Relaxed structures from a DFT study of the gas-phase abstraction MoO2Br2 + CH3 → MoO2Br + CH3Br

They can include metastable forms and fragments. Learned potentials proposed many of the starting structures.

A free molecule (1 Br, 1 Mo and 2 O atoms, doublet), relaxed in ωB97X-D3(BJ):
4
pbc="F F F"
Mo -0.179 0.253 0.001
Br 0.172 -1.381 1.723
O -1.049 -0.184 -1.355
O 1.057 1.312 -0.369

The products' complex (2 Br, 1 C, 3 H, 1 Mo and 2 O atoms, doublet), relaxed in ωB97X-D3(BJ):
9
pbc="F F F"
Mo 1.24 -0.531 -1.037
Br -1.254 -0.149 -0.546
Br 0.567 -1.427 -3.226
O 2.016 0.964 -1.074
O 1.839 -1.665 0.054
C -1.118 0.609 1.237
H -2.14 0.829 1.565
H -0.64 -0.145 1.871
H -0.511 1.516 1.155

The reactants' complex (2 Br, 1 C, 3 H, 1 Mo and 2 O atoms, doublet), relaxed in ωB97X-D3(BJ):
9
pbc="F F F"
Mo 0.759 -0.891 0.73
Br -0.602 0.25 2.344
Br -0.376 -2.228 -0.909
O 1.888 0.111 0.045
O 1.624 -1.985 1.622
C -0.788 1.13 -0.912
H -0.296 0.838 -1.843
H -1.81 0.793 -0.724
H -0.399 1.983 -0.353
